Relaxed point defects in MoSSe (Pnma)

Each is one defect in a periodic cell, named by the atoms that it adds and removes. Nearby atoms may have rearranged, and its site needn't be the most stable one. Unless it was free, the lattice is the bulk crystal's, which may come from another functional.

Mo in place of one S atom (Mo25S23Se24, charge -2), relaxed in r2SCAN+rVV10:
72
Lattice="0 0 11.1961 0 -9.7129 5.5981 12.9102 0 0" pbc="T T T"
Se 5.041 -2.554 2.183
S 1.693 -2.524 2.234
Mo 9.673 -2.426 2.382
Mo 3.23 -4.103 3.164
Mo 3.296 -1.075 3.195
Se 7.971 -4.05 3.322
S 11.19 -4.047 3.317
Se 7.953 -0.813 3.319
S 11.195 -0.796 3.31
Se 1.511 -4.056 5.032
S 4.717 -4.023 5.048
Se 1.385 -0.809 5.031
S 4.695 -7.302 5.087
S 4.699 -0.786 5.112
Se 1.484 -7.292 5.156
Mo 9.688 -7.283 5.19
Mo 9.684 -4.05 5.186
Mo 9.682 -0.809 5.176
Mo 3.215 -5.631 6
Mo 3.19 -2.413 5.985
Mo 3.182 -8.897 6.057
S 8.162 -8.905 6.113
Se 11.391 -8.903 6.139
S 8.167 -5.67 6.109
Se 11.396 -5.666 6.122
S 8.168 -2.431 6.113
Se 11.387 -2.429 6.115
S 1.694 -5.569 7.836
Se 5.039 -5.532 7.769
Se 4.907 -2.367 7.848
Se 4.832 -8.897 7.942
S 1.673 -2.407 7.862
Mo 9.659 -8.9 7.991
Mo 9.669 -5.679 7.979
Mo 9.677 -2.424 7.98
Mo 1.857 -8.898 8.593
Mo 3.292 -7.02 8.789
Mo 3.232 -3.989 8.767
Mo 3.175 -0.797 8.814
Se 7.949 -7.289 8.919
S 11.195 -7.294 8.91
S 11.186 -4.052 8.909
Se 7.973 -4.046 8.917
Se 7.974 -0.805 8.921
S 11.195 -0.81 8.915
Se 1.378 -7.274 10.635
S 4.723 -4.063 10.644
Se 1.515 -4.036 10.631
S 4.701 -7.306 10.706
S 4.696 -0.783 10.686
Mo 9.681 -7.287 10.775
Mo 9.686 -4.045 10.782
Se 1.491 -0.802 10.762
Mo 9.689 -0.813 10.786
Mo 3.09 -8.901 11.612
Mo 3.2 -5.677 11.58
Mo 3.222 -2.459 11.598
S 8.17 -8.906 11.714
Se 11.395 -8.903 11.705
S 8.168 -5.664 11.711
Se 11.386 -5.666 11.715
S 8.17 -2.428 11.71
Se 11.396 -2.43 11.721
Se 4.849 -8.904 13.448
S 1.674 -5.691 13.45
Se 4.906 -5.73 13.446
S 1.636 -8.906 13.516
Mo 9.683 -8.906 13.579
Mo 9.675 -5.668 13.581
Mo 3.174 -7.296 14.412
Se 7.974 -7.292 14.518
S 11.194 -7.285 14.515

Mo in place of one S atom (Mo25S23Se24, charge +1, atomic moments summing to 0.9 μB), relaxed in r2SCAN+rVV10:
72
Lattice="0 0 11.1961 0 -9.7129 5.5981 12.9102 0 0" pbc="T T T"
Se 4.933 -2.451 2.215
S 1.709 -2.353 2.246
Mo 9.708 -2.442 2.393
Mo 3.182 -4.022 3.188
Mo 3.284 -0.777 3.197
Se 8.001 -4.059 3.33
S 11.22 -4.061 3.326
Se 7.995 -0.83 3.334
S 11.215 -0.802 3.318
Se 1.469 -4.032 5.043
S 4.683 -4.016 5.05
Se 1.426 -0.715 4.986
Se 1.458 -7.295 5.118
S 4.668 -7.297 5.081
S 4.726 -0.791 5.097
Mo 9.712 -7.294 5.196
Mo 9.714 -4.057 5.194
Mo 9.712 -0.819 5.197
Mo 3.179 -5.657 5.977
Mo 3.167 -2.4 5.965
Mo 3.159 -8.886 6.104
S 8.19 -8.916 6.116
Se 11.41 -8.916 6.143
S 8.199 -5.675 6.127
Se 11.415 -5.675 6.129
S 8.197 -2.439 6.126
Se 11.415 -2.439 6.132
S 1.707 -5.728 7.847
Se 4.935 -5.616 7.812
S 1.664 -2.418 7.849
Se 4.863 -2.402 7.846
Se 4.972 -8.89 7.863
Mo 9.68 -8.917 7.989
Mo 9.708 -5.679 7.992
Mo 9.704 -2.441 7.994
Mo 1.281 -8.88 8.4
Mo 3.292 -7.285 8.801
Mo 3.182 -4.047 8.78
Mo 3.162 -0.783 8.803
Se 7.996 -7.291 8.933
S 11.217 -7.321 8.916
Se 8 -4.061 8.928
S 11.22 -4.058 8.924
Se 7.997 -0.825 8.932
S 11.216 -0.823 8.927
Se 1.423 -7.339 10.591
S 4.686 -4.051 10.64
Se 1.472 -4.039 10.636
S 4.733 -7.279 10.698
Se 1.462 -0.776 10.721
S 4.665 -0.768 10.681
Mo 9.713 -7.301 10.794
Mo 9.712 -4.063 10.791
Mo 9.712 -0.826 10.794
Mo 3.185 -8.888 11.599
Mo 3.175 -5.668 11.559
Mo 3.181 -2.417 11.573
S 8.196 -8.916 11.728
Se 11.41 -8.916 11.737
S 8.198 -5.681 11.724
Se 11.416 -5.679 11.729
S 8.198 -2.444 11.724
Se 11.416 -2.446 11.725
S 1.666 -5.651 13.446
Se 4.867 -5.661 13.449
S 1.654 -8.888 13.462
Se 4.876 -8.89 13.485
Mo 9.701 -8.916 13.598
Mo 9.705 -5.68 13.592
Mo 3.163 -7.283 14.402
Se 7.996 -7.294 14.53
S 11.217 -7.296 14.526

Mo in place of one S atom (Mo25S23Se24, charge -1, atomic moments summing to 2.7 μB), relaxed in r2SCAN+rVV10:
72
Lattice="0 0 11.1961 0 -9.7129 5.5981 12.9102 0 0" pbc="T T T"
S 1.674 -2.375 2.268
Se 4.899 -2.441 2.267
Mo 9.715 -2.43 2.391
Mo 3.171 -4.038 3.208
Mo 3.211 -0.795 3.199
Se 8.008 -4.05 3.328
S 11.231 -4.049 3.323
Se 7.996 -0.822 3.334
S 11.225 -0.795 3.317
Se 1.464 -0.763 5.012
Se 1.48 -7.303 5.146
S 4.707 -7.25 5.074
Se 1.463 -4.033 5.071
S 4.677 -4.021 5.071
S 4.69 -0.796 5.093
Mo 9.732 -7.285 5.197
Mo 9.725 -4.048 5.192
Mo 9.722 -0.811 5.194
Mo 3.225 -8.897 6.013
Mo 3.174 -5.647 6.008
Mo 3.161 -2.412 6.004
S 8.209 -8.907 6.115
S 8.21 -5.67 6.119
Se 11.432 -5.664 6.132
S 8.208 -2.431 6.126
Se 11.43 -2.428 6.128
Se 11.441 -8.905 6.176
Mo 1.132 -8.93 7.815
Se 4.898 -8.9 7.872
S 1.671 -5.71 7.87
Se 4.896 -5.651 7.86
S 1.653 -2.421 7.882
Se 4.867 -2.419 7.869
Mo 9.684 -8.905 7.999
Mo 9.71 -5.67 7.99
Mo 9.716 -2.431 7.992
Mo 3.207 -7.295 8.793
Mo 3.176 -4.048 8.805
Mo 3.172 -0.804 8.819
Se 7.991 -7.279 8.933
S 11.219 -7.299 8.919
S 11.229 -4.052 8.921
Se 8.004 -4.048 8.925
Se 8.012 -0.812 8.934
S 11.235 -0.813 8.922
Se 1.464 -7.32 10.609
S 4.688 -7.292 10.685
Se 1.469 -4.051 10.668
S 4.683 -4.066 10.667
S 4.706 -0.83 10.669
Mo 9.718 -7.29 10.793
Mo 9.722 -4.053 10.789
Se 1.483 -0.785 10.753
Mo 9.734 -0.815 10.797
Mo 3.163 -8.898 11.613
Mo 3.165 -5.673 11.601
Mo 3.182 -2.44 11.604
S 8.206 -8.908 11.728
Se 11.428 -8.905 11.728
S 8.204 -5.668 11.724
Se 11.428 -5.672 11.725
S 8.211 -2.428 11.719
Se 11.433 -2.441 11.726
S 1.658 -8.897 13.489
Se 4.872 -8.899 13.484
S 1.655 -5.668 13.475
Se 4.869 -5.663 13.471
Mo 9.717 -8.906 13.594
Mo 9.715 -5.669 13.59
Mo 3.176 -7.278 14.417
Se 8.011 -7.287 14.531
S 11.233 -7.286 14.521

Mo in place of one Se atom (Mo25S24Se23, charge -2), relaxed in r2SCAN+rVV10:
72
Lattice="0 0 11.1961 0 -9.7129 5.5981 12.9102 0 0" pbc="T T T"
S 1.7 -2.476 2.25
Se 5.006 -2.266 2.205
Mo 9.633 -2.425 2.346
Mo 3.282 -4 3.239
Se 7.919 -4.033 3.279
S 11.164 -4.033 3.281
Mo 3.125 -0.832 3.257
S 11.138 -0.795 3.29
Se 7.903 -0.744 3.265
S 4.799 -0.636 4.994
Se 1.616 -7.291 5.134
Se 1.591 -4.058 5.109
S 4.82 -4.011 5.083
Mo 9.645 -4.015 5.138
S 4.822 -7.328 5.164
Mo 9.647 -7.278 5.153
Se 1.495 -0.796 5.173
Mo 9.637 -0.787 5.17
Mo 3.322 -5.671 6.035
Mo 3.288 -2.4 5.993
Mo 3.301 -8.944 6.123
S 8.126 -8.895 6.093
Se 11.362 -8.892 6.084
S 8.142 -5.646 6.086
Se 11.342 -5.641 6.093
S 8.12 -2.409 6.087
Se 11.356 -2.41 6.095
S 1.718 -8.915 7.916
Mo 9.654 -8.871 7.947
Se 5.011 -5.758 7.902
S 1.812 -5.7 7.889
S 1.805 -2.438 7.887
Se 4.993 -2.423 7.865
Mo 9.637 -5.66 7.971
Mo 9.635 -2.416 7.953
Mo 5.412 -9.574 8.416
Mo 3.304 -7.382 8.842
Mo 3.31 -4.072 8.822
Mo 3.296 -0.799 8.836
Se 7.885 -7.313 8.893
S 11.159 -7.267 8.897
Se 7.931 -4.037 8.893
S 11.153 -4.039 8.883
Se 7.931 -0.801 8.894
S 11.154 -0.798 8.883
Se 1.568 -7.266 10.682
S 4.801 -7.306 10.68
Se 1.57 -4.066 10.658
S 4.797 -4.051 10.69
Se 1.579 -0.784 10.691
S 4.808 -0.79 10.741
Mo 9.633 -7.289 10.753
Mo 9.649 -4.03 10.753
Mo 9.648 -0.803 10.758
Mo 3.248 -8.861 11.647
Mo 3.278 -5.656 11.63
Mo 3.258 -2.425 11.58
S 8.111 -8.897 11.687
Se 11.359 -8.893 11.692
S 8.131 -5.654 11.686
Se 11.356 -5.658 11.687
S 8.125 -2.42 11.684
Se 11.361 -2.42 11.694
S 1.77 -8.888 13.541
Se 4.988 -8.892 13.493
Mo 9.636 -8.892 13.544
S 1.789 -5.659 13.519
Se 4.982 -5.628 13.505
Mo 9.641 -5.65 13.553
Mo 3.304 -7.283 14.456
Se 7.937 -7.27 14.489
S 11.154 -7.272 14.481

Mo in place of one Se atom (Mo25S24Se23, charge -4), loosely relaxed in r2SCAN+rVV10:
72
Lattice="0 0 11.1961 0 -9.7129 5.5981 12.9102 0 0" pbc="T T T"
S 1.769 -2.467 2.246
Se 5.09 -2.408 2.274
Mo 9.623 -2.367 2.385
Mo 3.272 -4.048 3.186
Se 7.936 -4.012 3.322
S 11.148 -3.999 3.312
S 11.18 -0.775 3.305
Se 7.868 -0.73 3.28
Mo 3.196 -0.952 3.465
S 4.79 -7.207 5.026
Se 1.419 -7.146 4.995
Se 1.563 -4.019 5.07
S 4.752 -4.033 5.097
Mo 9.648 -0.743 5.148
Mo 9.651 -7.267 5.216
Mo 9.646 -4.023 5.183
S 4.797 -0.836 5.19
Se 1.44 -0.82 5.26
Mo 3.172 -8.745 5.786
Mo 3.242 -5.67 5.981
S 8.094 -8.881 6.142
Se 11.389 -8.881 6.131
S 8.132 -5.635 6.118
Se 11.362 -5.63 6.12
Mo 3.255 -2.426 6.098
S 8.148 -2.386 6.113
Se 11.335 -2.387 6.121
Mo 4.637 -9.58 7.508
S 1.891 -9.002 7.843
Se 5 -5.803 7.834
S 1.779 -5.724 7.886
Se 4.997 -2.46 7.921
Mo 9.646 -8.894 7.969
Mo 9.643 -5.618 7.982
S 1.773 -2.466 7.957
Mo 9.642 -2.42 8.014
Mo 3.304 -7.349 8.8
Mo 3.304 -4.107 8.814
Se 7.92 -7.254 8.917
S 11.154 -7.25 8.911
Se 7.918 -4.031 8.928
S 11.176 -4.021 8.929
Mo 3.29 -0.829 8.861
Se 7.94 -0.771 8.927
S 11.15 -0.773 8.923
S 4.804 -7.374 10.635
Se 1.569 -7.327 10.656
Se 1.604 -4.077 10.667
S 4.828 -4.122 10.655
Se 1.56 -0.861 10.681
Mo 9.652 -7.251 10.794
Mo 9.646 -4.02 10.779
S 4.834 -0.78 10.752
Mo 9.646 -0.762 10.805
Mo 3.258 -8.938 11.643
Mo 3.289 -5.705 11.592
Mo 3.349 -2.483 11.587
S 8.122 -8.861 11.716
Se 11.357 -8.869 11.716
S 8.123 -5.635 11.705
Se 11.37 -5.627 11.713
S 8.11 -2.392 11.709
Se 11.357 -2.391 11.728
S 1.753 -5.637 13.431
S 1.77 -8.915 13.519
Se 4.959 -8.886 13.501
Se 4.992 -5.659 13.452
Mo 9.64 -8.867 13.576
Mo 9.643 -5.626 13.562
Mo 3.251 -7.223 14.39
Se 7.94 -7.256 14.526
S 11.146 -7.248 14.519

Mo in place of one Se atom (Mo25S24Se23, charge +1, atomic moments summing to 0.9 μB), loosely relaxed in r2SCAN+rVV10:
72
Lattice="0 0 11.1961 0 -9.7129 5.5981 12.9102 0 0" pbc="T T T"
S 1.804 -2.363 2.301
Se 5 -2.302 2.267
Mo 9.656 -2.47 2.39
Mo 3.319 -4 3.214
Mo 3.291 -0.662 3.171
Se 7.95 -4.081 3.328
S 11.168 -4.09 3.322
S 11.179 -0.858 3.328
Se 7.959 -0.845 3.323
Se 1.586 -3.999 5.048
S 4.802 -0.751 5.039
Se 1.545 -7.234 5.056
S 4.804 -4.026 5.086
Se 1.586 -0.783 5.058
Mo 9.655 -7.323 5.194
Mo 9.659 -4.083 5.191
Mo 9.662 -0.847 5.193
S 4.837 -7.306 5.263
Mo 3.258 -5.634 6.018
Mo 3.294 -2.401 5.999
Mo 3.164 -8.872 6.056
S 8.142 -8.943 6.142
Se 11.368 -8.944 6.116
S 8.142 -5.701 6.116
Se 11.361 -5.704 6.127
S 8.147 -2.464 6.122
Se 11.367 -2.466 6.13
Mo 5.187 -8.306 7.651
S 1.701 -5.594 7.849
S 1.642 -8.873 7.884
Se 5.023 -5.696 7.853
S 1.783 -2.406 7.876
Se 4.982 -2.414 7.891
Mo 9.677 -8.954 7.988
Mo 9.645 -5.708 7.983
Mo 9.651 -2.469 7.99
Mo 3.139 -7.256 8.783
Mo 3.271 -4.053 8.822
Mo 3.283 -0.781 8.83
Se 7.941 -7.358 8.889
S 11.162 -7.32 8.926
Se 7.947 -4.085 8.925
S 11.163 -4.091 8.92
Se 7.948 -0.851 8.928
S 11.163 -0.848 8.923
S 4.757 -7.348 10.578
Se 1.52 -7.279 10.743
Se 1.576 -4.053 10.689
S 4.789 -4.038 10.682
Se 1.525 -0.841 10.667
Mo 9.646 -7.33 10.789
Mo 9.656 -4.092 10.788
Mo 9.655 -0.853 10.791
S 4.75 -0.757 10.75
Mo 3.274 -8.899 11.615
Mo 3.294 -5.669 11.594
Mo 3.276 -2.413 11.62
S 8.14 -8.949 11.723
Se 11.36 -8.937 11.727
S 8.139 -5.706 11.722
Se 11.356 -5.712 11.723
S 8.146 -2.473 11.722
Se 11.365 -2.473 11.721
S 1.789 -8.867 13.51
Se 4.998 -8.898 13.482
S 1.824 -5.653 13.494
Se 5.009 -5.65 13.469
Mo 9.646 -8.943 13.59
Mo 9.647 -5.706 13.589
Mo 3.325 -7.277 14.451
Se 7.946 -7.322 14.527
S 11.161 -7.323 14.52

Mo in place of one Se atom (Mo25S24Se23, charge -1, atomic moments summing to 0.9 μB), relaxed in r2SCAN+rVV10:
72
Lattice="0 0 11.1961 0 -9.7129 5.5981 12.9102 0 0" pbc="T T T"
Se 4.996 -2.266 2.206
S 1.702 -2.475 2.254
Mo 9.628 -2.414 2.348
Mo 3.283 -4.003 3.24
Mo 3.131 -0.818 3.244
Se 7.931 -4.032 3.289
S 11.155 -4.027 3.286
S 11.144 -0.797 3.29
Se 7.915 -0.745 3.264
S 4.783 -0.642 4.991
Se 1.613 -7.299 5.134
Se 1.592 -4.055 5.104
S 4.815 -4.019 5.085
S 4.813 -7.336 5.169
Mo 9.653 -7.274 5.159
Mo 9.645 -4.026 5.152
Se 1.499 -0.799 5.168
Mo 9.639 -0.788 5.164
Mo 3.316 -5.674 6.034
Mo 3.286 -2.408 5.994
Mo 3.289 -8.952 6.127
S 8.128 -8.89 6.098
Se 11.371 -8.889 6.084
S 8.137 -5.651 6.087
Se 11.356 -5.645 6.091
S 8.128 -2.41 6.09
Se 11.353 -2.411 6.092
S 1.699 -8.918 7.912
Mo 9.664 -8.874 7.945
Se 4.999 -5.768 7.901
S 1.805 -5.705 7.889
S 1.801 -2.438 7.886
Se 4.988 -2.428 7.868
Mo 9.64 -5.654 7.957
Mo 9.64 -2.416 7.956
Mo 5.405 -9.534 8.389
Mo 3.287 -7.39 8.837
Mo 3.303 -4.076 8.818
Mo 3.293 -0.798 8.837
Se 7.919 -7.294 8.887
S 11.165 -7.26 8.892
Se 7.937 -4.036 8.893
S 11.158 -4.035 8.885
Se 7.939 -0.796 8.898
S 11.158 -0.797 8.888
Se 1.562 -7.271 10.686
S 4.792 -7.319 10.674
Se 1.567 -4.07 10.657
S 4.789 -4.053 10.685
Se 1.574 -0.791 10.691
S 4.802 -0.794 10.742
Mo 9.645 -7.277 10.755
Mo 9.653 -4.034 10.753
Mo 9.651 -0.795 10.76
Mo 3.278 -5.661 11.623
Mo 3.252 -2.427 11.58
Mo 3.241 -8.862 11.653
S 8.128 -8.887 11.691
Se 11.357 -8.891 11.691
S 8.137 -5.653 11.688
Se 11.36 -5.655 11.691
S 8.13 -2.417 11.678
Se 11.359 -2.416 11.694
S 1.763 -8.889 13.544
Se 4.982 -8.893 13.495
S 1.79 -5.66 13.516
Se 4.98 -5.634 13.502
Mo 9.643 -8.889 13.553
Mo 9.644 -5.651 13.556
Mo 3.302 -7.287 14.458
Se 7.941 -7.27 14.494
S 11.161 -7.269 14.486

One Se vacancy (Mo48S48Se47, charge -2), loosely relaxed in r2SCAN+rVV10:
143
Lattice="0 9.7129 11.1961 0 9.7129 -11.1961 -12.9102 9.7129 0" pbc="T T T"
Mo -9.691 16.986 -10.752
Se -1.515 10.521 -10.673
Se -7.951 13.781 -8.926
S -11.235 16.951 -8.922
Se -7.974 17.092 -8.922
Mo -3.226 10.521 -8.809
Mo -3.227 13.761 -8.808
Mo -9.798 18.589 -8.05
Mo -9.663 15.384 -7.991
S -1.712 8.902 -7.876
Se -4.93 12.141 -7.872
S -1.712 12.141 -7.877
Se -4.934 15.38 -7.871
S -8.219 18.643 -6.23
Se -11.392 21.859 -6.154
S -8.138 12.148 -6.108
Se -11.368 15.374 -6.119
S -8.158 15.395 -6.123
Se -11.414 18.61 -6.121
Mo -3.218 8.9 -6.007
Mo -3.219 12.142 -6.007
Mo -3.219 15.376 -6.008
Mo -9.657 13.762 -5.178
Mo -9.684 17.005 -5.201
Mo -9.697 20.229 -5.225
Se -1.514 7.28 -5.071
S -4.734 10.521 -5.078
Se -1.515 10.522 -5.071
S -4.735 13.759 -5.077
Se -1.512 13.759 -5.072
S -4.734 16.996 -5.078
Se -7.969 20.238 -3.367
Se -7.946 10.527 -3.284
S -11.161 13.763 -3.305
Se -7.952 13.769 -3.301
S -11.178 17.008 -3.327
Se -7.958 17.018 -3.349
S -11.178 20.241 -3.336
S -11.17 23.467 -3.336
Mo -3.229 7.283 -3.208
Mo -3.229 10.521 -3.208
Mo -3.227 13.759 -3.209
Mo -3.226 16.998 -3.21
Mo -9.648 12.148 -2.357
Mo -9.657 15.398 -2.391
Mo -9.66 18.63 -2.401
Mo -9.656 21.848 -2.401
S -1.713 5.664 -2.278
Se -4.931 8.902 -2.269
S -1.714 8.901 -2.277
Se -4.931 12.14 -2.271
S -1.713 12.139 -2.278
Se -4.931 15.378 -2.274
S -1.711 15.378 -2.279
Se -4.932 18.616 -2.275
S -1.711 18.616 -2.279
Se -11.382 12.139 -0.508
Se -11.373 15.403 -0.533
S -8.159 15.384 -0.518
Se -11.362 18.628 -0.53
S -8.148 18.624 -0.534
Se -11.36 21.854 -0.532
S -8.146 21.857 -0.532
Se -11.369 25.085 -0.534
S -8.159 25.104 -0.513
Mo -3.221 5.666 -0.409
Mo -3.219 8.902 -0.407
S -8.193 8.966 -0.403
S -8.158 12.139 -0.425
Mo -3.219 12.142 -0.408
Mo -3.219 15.376 -0.41
Mo -3.219 18.613 -0.412
Mo -9.695 13.781 0.424
Mo -9.661 17.011 0.408
Mo -9.657 20.24 0.407
Mo -9.662 23.47 0.407
S -4.736 4.047 0.521
Se -1.516 4.047 0.524
S -4.738 7.285 0.522
Se -1.515 7.283 0.527
S -4.735 10.522 0.525
Se -1.513 10.521 0.524
S -4.737 13.759 0.521
Se -1.513 13.759 0.526
S -4.735 16.995 0.521
Se -1.515 16.996 0.524
S -4.733 20.234 0.518
Mo -9.71 10.594 0.55
Se -7.954 13.687 2.241
S -11.279 10.522 2.309
S -11.225 13.799 2.278
S -11.162 17.007 2.282
Se -7.948 16.987 2.27
S -11.157 20.238 2.284
Se -7.947 20.239 2.272
S -11.165 23.466 2.28
Mo -3.23 7.286 2.389
Mo -3.221 10.521 2.388
Mo -3.228 13.757 2.387
Mo -3.227 16.995 2.388
Mo -9.751 12.158 3.085
Mo -9.654 15.377 3.201
Mo -9.642 18.619 3.215
Mo -9.643 21.857 3.214
S -1.712 5.667 3.319
Se -4.935 8.909 3.32
S -1.711 8.901 3.32
Se -4.934 12.134 3.32
S -1.71 12.141 3.32
Se -4.932 15.375 3.323
S -1.712 15.376 3.32
Se -4.929 18.615 3.324
S -8.217 12.104 4.954
Se -11.355 15.383 5.075
S -8.148 15.368 5.072
Se -11.348 18.619 5.087
S -8.137 18.617 5.09
Se -11.351 21.854 5.085
Mo -3.221 8.902 5.186
Mo -3.22 12.14 5.186
Mo -3.22 15.377 5.188
Mo -9.672 13.755 5.986
Mo -9.652 17.002 6.021
Mo -9.649 20.24 6.025
Se -1.515 7.284 6.122
S -4.736 10.521 6.116
Se -1.515 10.521 6.123
S -4.736 13.758 6.117
Se -1.514 13.759 6.123
S -4.736 16.996 6.119
Se -7.953 13.746 7.846
S -11.158 17.005 7.896
Se -7.948 17.001 7.902
S -11.152 20.24 7.904
Mo -3.228 10.521 7.985
Mo -3.228 13.758 7.985
Mo -9.653 15.368 8.805
Mo -9.65 18.627 8.841
Se -4.932 12.139 8.921
S -1.712 12.139 8.916
Se -4.933 15.376 8.922
Se -11.364 18.649 10.708
Mo -3.22 12.142 10.784

One Mo vacancy (Mo47S48Se48, charge -4), loosely relaxed in r2SCAN+rVV10:
143
Lattice="0 9.7129 11.1961 0 9.7129 -11.1961 -12.9102 9.7129 0" pbc="T T T"
Mo -9.68 16.957 -10.835
Se -1.496 10.527 -10.664
Se -7.982 17.047 -8.952
Se -7.976 13.777 -8.905
S -11.152 17.062 -8.936
Mo -3.222 10.526 -8.801
Mo -3.227 13.765 -8.802
Mo -9.67 15.407 -7.987
S -1.707 8.908 -7.87
Se -4.932 12.144 -7.867
S -1.707 12.145 -7.87
Se -4.937 15.384 -7.866
Mo -9.64 18.649 -7.916
S -8.174 12.152 -6.092
Se -11.38 15.417 -6.132
S -8.163 15.417 -6.124
Se -11.372 18.632 -6.088
S -8.141 18.622 -6.061
Se -11.375 21.841 -6.086
Mo -3.221 8.908 -6.003
Mo -3.22 12.144 -6.003
Mo -3.22 15.382 -6.003
Mo -9.68 13.804 -5.197
Mo -9.677 17.021 -5.153
Se -1.518 7.289 -5.065
S -4.738 10.526 -5.07
Se -1.516 10.526 -5.063
S -4.736 13.763 -5.07
Se -1.517 13.763 -5.065
S -4.734 17.002 -5.07
Mo -9.666 20.238 -5.138
Se -8.003 10.525 -3.256
S -11.195 13.817 -3.338
Se -7.977 13.81 -3.339
S -11.199 17.029 -3.305
Se -7.968 17.024 -3.304
S -11.195 20.237 -3.292
Se -7.963 20.237 -3.285
S -11.199 23.446 -3.304
Mo -3.233 7.289 -3.2
Mo -3.236 10.526 -3.198
Mo -3.232 13.763 -3.2
Mo -3.226 17.004 -3.201
Mo -9.687 12.219 -2.395
Mo -9.68 15.426 -2.386
Mo -9.675 18.634 -2.361
Mo -9.675 21.841 -2.361
S -1.712 5.669 -2.272
Se -4.948 8.905 -2.261
S -1.718 8.908 -2.27
Se -4.947 12.148 -2.261
S -1.717 12.144 -2.27
Se -4.934 15.384 -2.263
S -1.711 15.383 -2.272
Se -4.93 18.62 -2.263
S -1.702 18.621 -2.272
Se -11.411 12.219 -0.575
S -8.248 8.85 -0.538
S -8.267 12.186 -0.53
Se -11.397 15.416 -0.528
S -8.169 15.427 -0.522
Se -11.391 18.629 -0.504
S -8.163 18.63 -0.497
Se -11.39 21.846 -0.504
S -8.162 21.843 -0.498
S -8.167 25.045 -0.523
Se -11.393 25.062 -0.525
Mo -3.216 5.667 -0.401
Mo -3.225 8.907 -0.402
Mo -3.225 12.146 -0.403
Mo -3.215 15.386 -0.4
Mo -3.208 18.62 -0.404
Mo -9.687 13.805 0.36
Mo -9.686 17.029 0.421
Mo -9.684 20.237 0.432
Mo -9.685 23.445 0.421
S -4.732 4.048 0.527
Se -1.499 4.049 0.53
S -4.738 7.286 0.529
Se -1.515 7.29 0.533
S -4.741 10.527 0.531
Se -1.521 10.526 0.535
S -4.737 13.767 0.529
Se -1.514 13.763 0.533
S -4.731 17.005 0.527
Se -1.497 17.005 0.531
S -4.726 20.239 0.525
Se -7.987 13.713 2.243
S -11.03 10.522 2.275
S -11.157 13.699 2.261
S -11.188 16.984 2.296
Se -7.978 16.983 2.292
S -11.186 20.237 2.305
Se -7.979 20.237 2.301
S -11.186 23.491 2.296
Mo -3.227 7.29 2.398
Se -7.896 10.525 2.397
Mo -3.236 10.526 2.403
Mo -3.226 13.763 2.398
Mo -3.227 17.002 2.395
Mo -9.673 15.354 3.208
Mo -9.675 18.613 3.229
Mo -9.675 21.861 3.229
S -1.71 5.67 3.325
Se -4.947 8.909 3.333
S -1.712 8.909 3.326
Mo -9.643 12.109 3.28
Se -4.947 12.144 3.332
S -1.711 12.143 3.326
Se -4.936 15.381 3.329
S -1.71 15.384 3.325
Se -4.931 18.621 3.329
S -8.142 12.14 5.133
Se -11.382 15.345 5.065
S -8.165 15.344 5.07
Se -11.378 18.611 5.1
S -8.175 18.609 5.104
Se -11.377 21.864 5.1
Mo -3.22 8.908 5.192
Mo -3.22 12.144 5.192
Mo -3.221 15.383 5.193
Mo -9.678 13.74 6.042
Mo -9.681 16.957 6
Mo -9.683 20.238 6.032
Se -1.514 7.289 6.129
S -4.736 10.526 6.126
Se -1.511 10.526 6.132
S -4.735 13.763 6.125
Se -1.514 13.763 6.129
S -4.736 17.002 6.125
Se -7.969 13.737 7.891
S -11.194 16.946 7.86
Se -7.977 16.952 7.855
S -11.165 20.236 7.934
Mo -3.227 10.526 7.996
Mo -3.226 13.761 7.995
Mo -9.679 15.337 8.81
Mo -9.683 18.543 8.802
Se -4.93 12.144 8.932
S -1.703 12.144 8.924
Se -4.936 15.38 8.932
Se -11.396 18.551 10.628
Mo -3.209 12.146 10.791
